Relaxed structures: Fm-3m AgBr(100) on C2221 BaNb2O6(001)

6 cells of AgBr(100) on 2 of BaNb2O6(001), with [011] along [100]; the film is strained by +0.5% and −4.5% in the plane and +2.2% along its normal. The learned potential PET-MAD placed the film on the substrate, for up to three pairs of terminations. DFT then relaxed up to 6 Å on each side of the interface, with the rest of the substrate held and the rest of the film rigid, and the same atoms of each slab alone.

The interface (48 Ag, 16 Ba, 48 Br, 32 Nb and 96 O atoms), relaxed in r2SCAN+rVV10:
240
Lattice="4.1449 6.5462 0 -10.3389 6.5462 0 0 0 57.6" pbc="T T F"
O -8.47 7.717 7.064
O -1.228 7.717 7.064
Ba -0.67 0.49 7.611
Ba -3.767 7.036 7.611
O -1.747 5.418 8.293
O -4.844 11.964 8.293
O -6.136 6.444 8.588
O 1.106 6.444 8.588
O -1.153 2.72 8.743
Nb -7.777 7.43 8.664
Nb -0.535 7.43 8.664
O -4.25 9.266 8.743
O -3.871 2.596 8.937
O -6.968 9.142 8.937
Nb -2.562 4.058 9.225
Nb -5.659 10.604 9.225
O -3.993 5.252 9.691
O 3.249 5.252 9.691
O -9.46 7.784 9.735
O -2.218 7.784 9.735
O -6.394 4.073 10.293
O 0.848 4.073 10.293
Nb -0.201 2.594 10.474
Nb -3.298 9.14 10.474
Nb -5.666 5.988 10.57
Nb 1.576 5.988 10.57
O -1.638 1.045 10.923
O -7.368 6.712 10.86
O -0.126 6.712 10.86
O -4.735 7.592 10.923
O -1.889 3.863 10.963
O -4.986 10.409 10.963
O 0.383 2.346 12.377
O -5.099 5.236 12.356
O 2.142 5.236 12.356
Ba -9.627 6.11 12.418
Ba -2.385 6.11 12.418
O -2.714 8.892 12.377
Ba -6.964 8.956 12.414
Ba 0.278 8.956 12.414
O -1.648 1.053 13.729
O -4.745 7.599 13.729
O -1.924 3.805 13.807
O -7.337 6.639 13.809
O -0.095 6.639 13.809
O -5.021 10.351 13.807
Nb -0.508 2.466 14.134
Nb -3.605 9.013 14.134
Nb -5.643 5.69 14.178
Nb 1.598 5.69 14.178
O 0.838 4.049 14.579
O -2.259 10.595 14.579
O 0.803 1.269 14.926
O -3.876 5.315 14.926
O 3.365 5.315 14.926
O -2.294 7.815 14.926
O -7.037 9.036 15.274
O 0.205 9.036 15.274
Nb -2.782 3.878 15.675
Nb -7.892 7.141 15.719
Nb -0.65 7.141 15.719
Nb -5.879 10.425 15.675
O -1.2 2.753 16.043
O -6.077 6.434 16.046
O 1.165 6.434 16.046
O -4.297 9.3 16.043
O -8.683 5.507 16.124
O -1.441 5.507 16.124
Ba -0.748 0.474 17.499
Ba -6.494 4.112 17.499
O -3.47 4.146 17.502
Ba 0.748 4.112 17.499
Ba -3.845 7.02 17.499
O -8.329 7.91 17.496
O -1.087 7.91 17.496
O -6.567 10.692 17.502
O -1.449 5.493 18.874
O -4.546 12.04 18.874
O -1.173 2.741 18.952
O -6.099 6.453 18.955
O 1.143 6.453 18.955
O -4.27 9.287 18.952
Nb -2.589 4.08 19.279
Nb -7.793 7.402 19.323
Nb -0.551 7.402 19.323
Nb -5.686 10.626 19.279
O -3.935 2.497 19.724
O -7.032 9.043 19.724
O 0.779 1.231 20.072
O -3.9 5.278 20.072
O 3.342 5.278 20.072
O -2.318 7.777 20.072
O -6.399 4.057 20.419
O 0.843 4.057 20.419
Nb -0.315 2.668 20.82
Nb -3.412 9.214 20.82
Nb -5.544 5.951 20.865
Nb 1.698 5.951 20.865
O -1.897 3.793 21.189
O -7.359 6.658 21.191
O -0.118 6.658 21.191
O -4.994 10.339 21.189
O -4.753 7.586 21.269
O 2.489 7.586 21.269
O 0.369 2.367 22.639
Ba -3.825 2.496 22.629
O -5.101 5.179 22.629
O 2.103 5.197 22.628
Ba -9.583 6.103 22.614
Ba -2.334 6.081 22.58
Ba -6.943 9.064 22.634
O -2.722 8.909 22.65
O -4.679 7.542 24.03
O 2.514 7.575 24.014
O -1.932 3.744 24.108
O -7.328 6.705 24.076
O -0.153 6.721 24.08
O -5.016 10.283 24.131
Nb -3.498 9.219 24.447
Nb -0.411 2.696 24.455
Nb -5.401 5.878 24.475
Nb 1.814 5.919 24.486
O -6.422 4.067 24.793
O 0.826 4.075 24.788
O -6.927 11.723 25.118
O -3.872 5.117 25.227
O -9.524 7.819 25.244
O -2.35 7.841 25.366
Nb -0.615 7.218 25.838
Nb -7.82 7.262 25.815
O -7.077 8.994 25.871
O 0.114 8.956 25.915
Nb -2.603 3.99 26.302
O -6.042 6.395 26.293
O 1.162 6.389 26.273
Nb -5.734 10.642 26.263
O -1.124 2.767 26.364
O -4.269 9.347 26.404
O -8.634 5.542 26.539
O -1.403 5.492 26.544
Ba -6.122 4.022 27.429
Ba 0.983 4.094 27.458
Ag -4.474 7.549 27.71
O -6.635 10.831 27.839
O -3.383 4.014 27.942
Br -8.051 7.845 28.776
Br -1.377 7.63 28.887
Ag -6.137 13.044 28.882
Ag -3.29 2.354 29.717
Br -5.023 6.101 29.835
Br -4.099 9.869 29.835
Ag -2.477 5.233 29.903
Br 1.853 6.174 29.959
Br -0.711 3.195 30.058
Ag -6.708 10.394 30.171
Ag -7.983 5.847 30.634
Ag -1.827 8.518 31.743
Br -3.325 2.511 32.644
Ag -3.751 5.263 32.557
Br -9.886 6.849 32.641
Br -7.905 10.056 32.593
Br -1.085 5.883 32.686
Ag -5.145 10.667 32.733
Ag -0.457 3.073 32.805
Br -6.471 4.658 32.816
Ag 1.735 6.36 32.761
Ag -7.063 7.42 32.816
Br -4.369 7.997 32.867
Ag -3.068 2.509 35.632
Br -0.309 3.055 35.632
Ag -6.514 4.691 35.632
Br -3.755 5.237 35.632
Ag -0.996 5.783 35.632
Br 1.764 6.328 35.632
Ag -9.961 6.874 35.632
Br -7.202 7.419 35.632
Ag -4.442 7.965 35.632
Br -1.683 8.51 35.632
Ag -7.888 10.147 35.632
Br -5.129 10.692 35.632
Br -3.068 2.509 38.566
Ag -0.309 3.055 38.566
Br -6.514 4.691 38.566
Ag -3.755 5.237 38.566
Br -0.996 5.783 38.566
Ag 1.764 6.328 38.566
Br -9.961 6.874 38.566
Ag -7.202 7.419 38.566
Br -4.442 7.965 38.566
Ag -1.683 8.51 38.566
Br -7.888 10.147 38.566
Ag -5.129 10.692 38.566
Ag -3.068 2.509 41.5
Br -0.309 3.055 41.5
Ag -6.514 4.691 41.5
Br -3.755 5.237 41.5
Ag -0.996 5.783 41.5
Br 1.764 6.328 41.5
Ag -9.961 6.874 41.5
Br -7.202 7.419 41.5
Ag -4.442 7.965 41.5
Br -1.683 8.51 41.5
Ag -7.888 10.147 41.5
Br -5.129 10.692 41.5
Br -3.068 2.509 44.433
Ag -0.309 3.055 44.433
Br -6.514 4.691 44.433
Ag -3.755 5.237 44.433
Br -0.996 5.783 44.433
Ag 1.764 6.328 44.433
Br -9.961 6.874 44.433
Ag -7.202 7.419 44.433
Br -4.442 7.965 44.433
Ag -1.683 8.51 44.433
Br -7.888 10.147 44.433
Ag -5.129 10.692 44.433
Br -0.303 3.061 47.299
Br -3.749 5.243 47.299
Br 1.769 6.334 47.299
Br -7.196 7.425 47.299
Br -1.677 8.516 47.299
Br -5.123 10.698 47.299
Ag -3.067 2.512 47.606
Ag -6.513 4.694 47.606
Ag -0.994 5.785 47.606
Ag -9.959 6.876 47.606
Ag -4.44 7.967 47.606
Ag -7.887 10.149 47.606
Ag -0.297 3.07 50.098
Ag -3.744 5.252 50.098
Ag 1.775 6.343 50.098
Ag -7.19 7.434 50.098
Ag -1.671 8.525 50.098
Ag -5.118 10.708 50.098
Br -3.057 2.527 50.486
Br -6.503 4.71 50.486
Br -0.984 5.801 50.486
Br -9.949 6.891 50.486
Br -4.431 7.983 50.486
Br -7.877 10.165 50.486

The strained slab of Fm-3m AgBr(100) alone (48 Ag and 48 Br atoms), relaxed in r2SCAN+rVV10:
96
Lattice="4.1449 6.5462 0 -10.3389 6.5462 0 0 0 34.56" pbc="T T F"
Br -1.16 3.565 6.796
Br -4.616 5.748 6.803
Br -8.059 7.918 6.809
Br 1.326 6.569 6.877
Br -2.117 8.758 6.902
Br -5.574 10.933 6.858
Ag -0.328 0.807 7.413
Ag -3.758 2.978 7.397
Ag 1.704 3.978 7.394
Ag -7.222 5.154 7.413
Ag -1.74 6.165 7.389
Ag -5.198 8.35 7.402
Ag -3.716 5.188 9.529
Ag -0.268 3.005 9.564
Ag -7.165 7.369 9.563
Ag 1.791 6.282 9.749
Ag -5.093 10.643 9.712
Ag -1.653 8.467 9.79
Br -3.032 2.482 10.057
Br -6.479 4.666 10.065
Br -0.988 5.727 10.057
Br -9.93 6.838 10.061
Br -4.433 7.913 10.062
Br -7.876 10.093 10.059
Ag -3.079 2.481 12.93
Br -0.32 3.026 12.93
Ag -6.525 4.663 12.93
Br -3.766 5.208 12.93
Ag -1.007 5.754 12.93
Br 1.753 6.299 12.93
Ag -9.972 6.845 12.93
Br -7.212 7.39 12.93
Ag -4.453 7.936 12.93
Br -1.694 8.481 12.93
Ag -7.899 10.118 12.93
Br -5.14 10.663 12.93
Br -3.079 2.481 15.864
Ag -0.32 3.026 15.864
Br -6.525 4.663 15.864
Ag -3.766 5.208 15.864
Br -1.007 5.754 15.864
Ag 1.753 6.299 15.864
Br -9.972 6.845 15.864
Ag -7.212 7.39 15.864
Br -4.453 7.936 15.864
Ag -1.694 8.481 15.864
Br -7.899 10.118 15.864
Ag -5.14 10.663 15.864
Ag -3.079 2.481 18.797
Br -0.32 3.026 18.797
Ag -6.525 4.663 18.797
Br -3.766 5.208 18.797
Ag -1.007 5.754 18.797
Br 1.753 6.299 18.797
Ag -9.972 6.845 18.797
Br -7.212 7.39 18.797
Ag -4.453 7.936 18.797
Br -1.694 8.481 18.797
Ag -7.899 10.118 18.797
Br -5.14 10.663 18.797
Br -3.079 2.481 21.731
Ag -0.32 3.026 21.731
Br -6.525 4.663 21.731
Ag -3.766 5.208 21.731
Br -1.007 5.754 21.731
Ag 1.753 6.299 21.731
Br -9.972 6.845 21.731
Ag -7.212 7.39 21.731
Br -4.453 7.936 21.731
Ag -1.694 8.481 21.731
Br -7.899 10.118 21.731
Ag -5.14 10.663 21.731
Br -0.314 3.032 24.597
Br -3.76 5.214 24.597
Br 1.758 6.305 24.597
Br -7.207 7.396 24.597
Br -1.688 8.487 24.597
Br -5.134 10.669 24.597
Ag -3.077 2.483 24.904
Ag -6.524 4.665 24.904
Ag -1.005 5.756 24.904
Ag -9.97 6.847 24.904
Ag -4.451 7.938 24.904
Ag -7.897 10.12 24.904
Ag -0.308 3.041 27.395
Ag -3.754 5.223 27.395
Ag 1.764 6.314 27.395
Ag -7.201 7.406 27.395
Ag -1.682 8.497 27.395
Ag -5.128 10.679 27.395
Br -3.067 2.498 27.784
Br -6.514 4.681 27.784
Br -0.995 5.772 27.784
Br -9.96 6.863 27.784
Br -4.441 7.954 27.784
Br -7.888 10.136 27.784

The interface (48 Ag, 16 Ba, 48 Br, 32 Nb and 96 O atoms), relaxed in r2SCAN+rVV10:
240
Lattice="4.1449 6.5462 0 -10.3389 6.5462 0 0 0 56" pbc="T T F"
O -3.538 4.302 6.841
O -6.635 10.848 6.841
O -8.517 7.919 6.862
O -1.275 7.919 6.862
Ba -0.614 0.413 7.249
Ba -3.711 6.959 7.249
Ba -6.068 3.888 7.327
Ba 1.174 3.887 7.327
O -1.166 2.786 8.212
O -1.509 5.539 8.197
O -6.118 6.441 8.227
O 1.124 6.441 8.227
O -4.263 9.332 8.212
O -4.606 12.085 8.197
Nb -2.677 4.016 8.446
Nb -5.774 10.562 8.446
Nb -7.843 7.353 8.486
Nb -0.602 7.353 8.486
O -3.964 2.516 8.935
O -7.061 9.062 8.935
O 0.773 1.318 9.395
O -3.974 5.26 9.37
O 3.268 5.26 9.37
O -2.324 7.864 9.395
O -6.461 4.098 9.833
O 0.781 4.098 9.833
Nb -0.408 2.674 10.221
Nb -5.605 5.949 10.236
Nb 1.637 5.948 10.236
Nb -3.505 9.22 10.221
O -1.946 3.766 10.514
O -7.35 6.685 10.519
O -0.108 6.685 10.519
O -5.043 10.312 10.514
O -1.652 1.05 10.584
O -4.749 7.596 10.584
Ba -3.845 2.435 11.982
O 0.373 2.401 11.985
O -5.107 5.182 11.979
O 2.134 5.182 11.979
Ba -9.591 6.073 11.982
Ba -2.349 6.072 11.982
O -2.724 8.947 11.985
Ba -6.942 8.981 11.982
O -1.648 1.053 13.357
O -1.924 3.805 13.436
O -7.337 6.639 13.438
O -0.095 6.639 13.438
O -4.745 7.599 13.357
O -5.021 10.351 13.436
Nb -0.508 2.466 13.762
Nb -5.643 5.69 13.807
Nb 1.598 5.69 13.807
Nb -3.605 9.013 13.762
O 0.838 4.049 14.207
O -2.259 10.595 14.207
O 0.803 1.269 14.555
O -3.876 5.315 14.555
O 3.365 5.315 14.555
O -2.294 7.815 14.555
O -7.037 9.036 14.902
O 0.205 9.036 14.902
Nb -2.782 3.878 15.303
Nb -7.892 7.141 15.348
Nb -0.65 7.141 15.348
Nb -5.879 10.425 15.303
O -1.2 2.753 15.672
O -6.077 6.434 15.674
O 1.165 6.434 15.674
O -4.297 9.3 15.672
O -8.683 5.507 15.753
O -1.441 5.507 15.753
Ba -0.748 0.474 17.128
Ba -6.494 4.112 17.128
O -3.47 4.146 17.131
Ba 0.748 4.112 17.128
Ba -3.845 7.02 17.128
O -8.329 7.91 17.125
O -1.087 7.91 17.125
O -6.567 10.692 17.131
O -1.449 5.493 18.503
O -4.546 12.04 18.503
O -1.173 2.741 18.581
O -6.099 6.453 18.583
O 1.143 6.453 18.583
O -4.27 9.287 18.581
Nb -2.589 4.08 18.908
Nb -5.686 10.626 18.908
Nb -7.793 7.402 18.952
Nb -0.551 7.402 18.952
O -3.935 2.497 19.353
O -7.032 9.043 19.353
O 0.779 1.231 19.7
O -3.9 5.278 19.7
O 3.342 5.278 19.7
O -2.318 7.777 19.7
O -6.399 4.057 20.048
O 0.843 4.057 20.048
Nb -0.315 2.668 20.449
Nb -3.412 9.214 20.449
Nb -5.544 5.951 20.493
Nb 1.698 5.951 20.493
O -1.897 3.793 20.818
O -7.359 6.658 20.82
O -0.118 6.658 20.82
O -4.994 10.339 20.818
O -4.753 7.586 20.898
O 2.489 7.586 20.898
O 0.357 2.384 22.241
Ba -3.853 2.471 22.2
O 2.116 5.163 22.223
Ba -9.603 6.098 22.198
Ba -2.354 6.1 22.232
Ba -6.942 9.028 22.21
O -5.105 5.186 22.285
O -2.759 8.918 22.283
O 2.446 7.589 23.579
O -7.297 6.724 23.706
O -4.659 7.5 23.686
O -4.962 10.367 23.727
O -1.971 3.812 23.811
O -0.09 6.756 23.808
Nb -0.484 2.323 24.093
Nb 1.615 5.608 24.097
Nb -5.6 5.642 24.169
Nb -3.543 8.888 24.183
O 0.766 4.028 24.357
O -2.281 10.572 24.481
O -9.486 7.682 24.648
O -6.944 11.76 24.624
O -2.154 7.848 24.914
O -3.92 5.149 24.958
Nb -7.741 7.356 25.495
O -7.064 9.08 25.451
Nb -5.605 10.678 25.508
Nb -2.457 4.068 25.639
Nb -0.406 7.274 25.649
O -3.962 2.527 25.818
O -1.157 2.624 25.898
O 1.297 6.423 25.876
O -6.141 6.455 25.91
O -4.388 9.247 25.912
O -8.698 5.532 26.119
O -1.443 5.558 26.099
Ag -5.751 3.768 26.938
Ag -1.374 0.893 27.587
Br -8.941 8.081 28.007
Br -6.952 11.181 28.034
Ag 0.447 4.287 28.235
Ag -5.945 8.52 28.256
Br -2.358 3.699 28.473
Br -0.086 7.085 28.477
Ag -8.251 5.303 28.55
Ag -2.768 6.425 28.642
Br -3.268 9.145 28.73
Br -5.468 5.869 28.754
Br -1.297 0.902 31.092
Br 0.678 4.222 31.165
Ag -8.948 8.082 31.312
Br -6.234 8.644 31.316
Ag -6.923 11.315 31.326
Ag -2.058 3.59 31.422
Br -8.331 5.367 31.358
Ag 0.105 6.994 31.429
Br -4.776 3.119 31.504
Ag -5.483 5.854 31.51
Br -2.658 6.37 31.506
Ag -3.409 9.132 31.503
Ag -1.369 0.947 34.309
Ag -4.815 3.129 34.309
Br -2.056 3.674 34.309
Ag 0.704 4.22 34.309
Ag -8.261 5.311 34.309
Br -5.502 5.856 34.309
Ag -2.743 6.402 34.309
Br 0.017 6.947 34.309
Br -8.948 8.039 34.309
Ag -6.189 8.584 34.309
Br -3.43 9.13 34.309
Br -6.876 11.312 34.309
Br -1.369 0.947 37.242
Br -4.815 3.129 37.242
Ag -2.056 3.674 37.242
Br 0.704 4.22 37.242
Br -8.261 5.311 37.242
Ag -5.502 5.856 37.242
Br -2.743 6.402 37.242
Ag 0.017 6.947 37.242
Ag -8.948 8.039 37.242
Br -6.189 8.584 37.242
Ag -3.43 9.13 37.242
Ag -6.876 11.312 37.242
Ag -1.369 0.947 40.176
Ag -4.815 3.129 40.176
Br -2.056 3.674 40.176
Ag 0.704 4.22 40.176
Ag -8.261 5.311 40.176
Br -5.502 5.856 40.176
Ag -2.743 6.402 40.176
Br 0.017 6.947 40.176
Br -8.948 8.039 40.176
Ag -6.189 8.584 40.176
Br -3.43 9.13 40.176
Br -6.876 11.312 40.176
Br -1.369 0.947 43.11
Br -4.815 3.129 43.11
Ag -2.056 3.674 43.11
Br 0.704 4.22 43.11
Br -8.261 5.311 43.11
Ag -5.502 5.856 43.11
Br -2.743 6.402 43.11
Ag 0.017 6.947 43.11
Ag -8.948 8.039 43.11
Br -6.189 8.584 43.11
Ag -3.43 9.13 43.11
Ag -6.876 11.312 43.11
Br -2.05 3.68 45.975
Br -5.496 5.862 45.975
Br 0.022 6.953 45.975
Br -8.943 8.044 45.975
Br -3.424 9.135 45.975
Br -6.87 11.317 45.975
Ag -1.367 0.949 46.283
Ag -4.814 3.131 46.283
Ag 0.705 4.222 46.283
Ag -8.26 5.313 46.283
Ag -2.741 6.404 46.283
Ag -6.187 8.586 46.283
Ag -2.044 3.69 48.774
Ag -5.491 5.872 48.774
Ag 0.028 6.963 48.774
Ag -8.937 8.054 48.774
Ag -3.418 9.145 48.774
Ag -6.864 11.327 48.774
Br -1.357 0.965 49.163
Br -4.804 3.147 49.163
Br 0.715 4.238 49.163
Br -8.25 5.329 49.163
Br -2.731 6.42 49.163
Br -6.178 8.602 49.163

The interface (48 Ag, 16 Ba, 48 Br, 32 Nb and 96 O atoms), relaxed in r2SCAN+rVV10:
240
Lattice="4.1449 6.5462 0 -10.3389 6.5462 0 0 0 57.6" pbc="T T F"
O -3.382 4.379 6.845
O -6.479 10.925 6.845
Ba -3.83 6.967 7.362
Ba 3.412 6.967 7.362
O -8.765 5.83 8.046
O -1.523 5.83 8.046
O -1.224 2.82 8.339
O -4.321 9.366 8.339
Nb -2.837 3.844 8.441
Nb -5.934 10.391 8.441
O -6.064 6.463 8.509
O 1.178 6.463 8.509
O -7.151 8.94 8.684
O 0.091 8.94 8.684
Nb -7.885 7.129 8.99
Nb -0.643 7.129 8.99
O 0.743 1.361 9.474
O -3.838 5.247 9.509
O -2.354 7.908 9.474
O -6.935 11.793 9.509
O -6.445 4.133 10.063
O 0.797 4.133 10.063
Nb -0.428 2.788 10.292
Nb -5.425 5.882 10.288
Nb 1.817 5.882 10.288
Nb -3.525 9.334 10.292
O -1.999 3.762 10.622
O -5.096 10.309 10.622
O -7.418 6.636 10.734
O -0.176 6.636 10.734
O -4.753 7.569 10.719
O 2.489 7.569 10.719
O 0.318 2.397 12.115
O -5.05 5.186 12.145
O 2.192 5.186 12.145
O -2.779 8.943 12.115
Ba -3.862 2.449 12.188
Ba -2.403 6.079 12.193
Ba -6.959 8.995 12.188
Ba -5.5 12.625 12.193
O -1.648 1.053 13.497
O -4.745 7.599 13.497
O -1.924 3.805 13.575
O -7.337 6.639 13.577
O -0.095 6.639 13.577
O -5.021 10.351 13.575
Nb -0.508 2.466 13.902
Nb -5.643 5.69 13.946
Nb 1.598 5.69 13.946
Nb -3.605 9.013 13.902
O 0.838 4.049 14.347
O -2.259 10.595 14.347
O 0.803 1.269 14.694
O -3.876 5.315 14.694
O 3.365 5.315 14.694
O -2.294 7.815 14.694
O -7.037 9.036 15.042
O 0.205 9.036 15.042
Nb -2.782 3.878 15.443
Nb -5.879 10.425 15.443
Nb -7.892 7.141 15.487
Nb -0.65 7.141 15.487
O -1.2 2.753 15.812
O -6.077 6.434 15.814
O 1.165 6.434 15.814
O -4.297 9.3 15.812
O -8.683 5.507 15.892
O -1.441 5.507 15.892
Ba -0.748 0.474 17.267
Ba -6.494 4.112 17.267
O -3.47 4.146 17.27
Ba 0.748 4.112 17.267
Ba -3.845 7.02 17.267
O -8.329 7.91 17.264
O -1.087 7.91 17.264
O -6.567 10.692 17.27
O -1.449 5.493 18.642
O -4.546 12.04 18.642
O -1.173 2.741 18.72
O -6.099 6.453 18.723
O 1.143 6.453 18.723
O -4.27 9.287 18.72
Nb -2.589 4.08 19.047
Nb -5.686 10.626 19.047
Nb -7.793 7.402 19.091
Nb -0.551 7.402 19.091
O -3.935 2.497 19.492
O -7.032 9.043 19.492
O 0.779 1.231 19.84
O -3.9 5.278 19.84
O 3.342 5.278 19.84
O -2.318 7.777 19.84
O -6.399 4.057 20.187
O 0.843 4.057 20.187
Nb -0.315 2.668 20.588
Nb -5.544 5.951 20.633
Nb 1.698 5.951 20.633
Nb -3.412 9.214 20.588
O -1.897 3.793 20.957
O -7.359 6.658 20.959
O -0.118 6.658 20.959
O -4.753 7.586 21.037
O 2.489 7.586 21.037
O -4.994 10.339 20.957
O 0.362 2.38 22.402
O -5.094 5.203 22.409
O 2.115 5.208 22.415
Ba -9.597 6.086 22.355
Ba -2.335 6.08 22.356
O -2.714 8.906 22.387
Ba -6.998 8.989 22.369
Ba 0.26 8.977 22.396
O -1.619 1.028 23.807
O -1.975 3.782 23.844
O -4.686 7.539 23.801
O -5.063 10.303 23.783
O -7.31 6.713 23.915
O -0.066 6.695 23.928
Nb -5.7 5.78 24.217
Nb 1.537 5.76 24.246
Nb -0.402 2.349 24.28
Nb -3.481 8.895 24.259
O -2.282 10.598 24.506
O 0.835 4.04 24.57
O 3.361 5.321 24.983
O -9.383 7.819 24.972
O -2.136 7.822 24.971
O -3.958 5.249 25.099
Nb -5.726 10.549 25.525
Nb -2.646 3.969 25.586
O -3.897 2.58 25.759
O -6.983 9.222 25.786
O -4.184 9.344 26.013
O -1.102 2.759 26.057
Nb -7.904 7.101 26.102
Nb -0.65 7.117 26.115
O -6.159 6.329 26.168
O 1.094 6.31 26.201
O -1.508 5.411 26.405
O -4.63 11.963 26.469
Ba -2.056 10.356 27.111
Ba 0.968 3.793 27.209
O -8.255 7.915 27.669
O -1.131 7.867 27.693
Br -3.316 3.481 29.05
Br -4.274 8.235 29.158
Ag -7.08 7.679 29.59
Ag -1.289 8.151 29.896
Br 0.196 0.763 30.018
Br -0.433 5.478 29.97
Br -6.584 5.106 30.135
Ag -3.392 5.952 30.107
Ag 1.803 6.762 30.107
Br -7.498 10.345 30.1
Ag -4.973 11.024 30.085
Ag -1.363 2.882 30.664
Ag -4.577 8.166 31.845
Br -1.703 8.546 32.519
Br -3.593 5.266 32.822
Ag -9.725 6.916 32.808
Ag -7.758 10.266 32.917
Ag -3.1 2.587 32.978
Ag -6.361 4.776 32.994
Ag -0.863 5.894 32.973
Br 1.874 6.529 33.015
Br -6.979 7.543 32.988
Br -4.964 10.751 33.032
Br -0.153 3.148 33.057
Br -2.907 2.613 35.861
Ag -0.148 3.159 35.861
Br -6.353 4.795 35.861
Ag -3.594 5.341 35.861
Br -0.834 5.886 35.861
Ag 1.925 6.432 35.861
Br -9.8 6.977 35.861
Ag -7.04 7.523 35.861
Br -4.281 8.068 35.861
Ag -1.521 8.614 35.861
Br -7.727 10.25 35.861
Ag -4.968 10.796 35.861
Ag -2.907 2.613 38.794
Br -0.148 3.159 38.794
Ag -6.353 4.795 38.794
Br -3.594 5.341 38.794
Ag -0.834 5.886 38.794
Br 1.925 6.432 38.794
Ag -9.8 6.977 38.794
Br -7.04 7.523 38.794
Ag -4.281 8.068 38.794
Br -1.521 8.614 38.794
Ag -7.727 10.25 38.794
Br -4.968 10.796 38.794
Br -2.907 2.613 41.728
Ag -0.148 3.159 41.728
Br -6.353 4.795 41.728
Ag -3.594 5.341 41.728
Br -0.834 5.886 41.728
Ag 1.925 6.432 41.728
Br -9.8 6.977 41.728
Ag -7.04 7.523 41.728
Br -4.281 8.068 41.728
Ag -1.521 8.614 41.728
Br -7.727 10.25 41.728
Ag -4.968 10.796 41.728
Ag -2.907 2.613 44.662
Br -0.148 3.159 44.662
Ag -6.353 4.795 44.662
Br -3.594 5.341 44.662
Ag -0.834 5.886 44.662
Br 1.925 6.432 44.662
Ag -9.8 6.977 44.662
Br -7.04 7.523 44.662
Ag -4.281 8.068 44.662
Br -1.521 8.614 44.662
Ag -7.727 10.25 44.662
Br -4.968 10.796 44.662
Br -2.901 2.619 47.527
Br -6.348 4.801 47.527
Br -0.829 5.892 47.527
Br -9.794 6.983 47.527
Br -4.275 8.074 47.527
Br -7.721 10.256 47.527
Ag -0.146 3.161 47.835
Ag -3.592 5.343 47.835
Ag 1.927 6.434 47.835
Ag -7.038 7.525 47.835
Ag -1.52 8.616 47.835
Ag -4.966 10.798 47.835
Ag -2.895 2.628 50.326
Ag -6.342 4.811 50.326
Ag -0.823 5.901 50.326
Ag -9.788 6.993 50.326
Ag -4.269 8.084 50.326
Ag -7.716 10.266 50.326
Br -0.136 3.176 50.715
Br -3.582 5.359 50.715
Br 1.936 6.45 50.715
Br -7.029 7.541 50.715
Br -1.51 8.632 50.715
Br -4.956 10.814 50.715
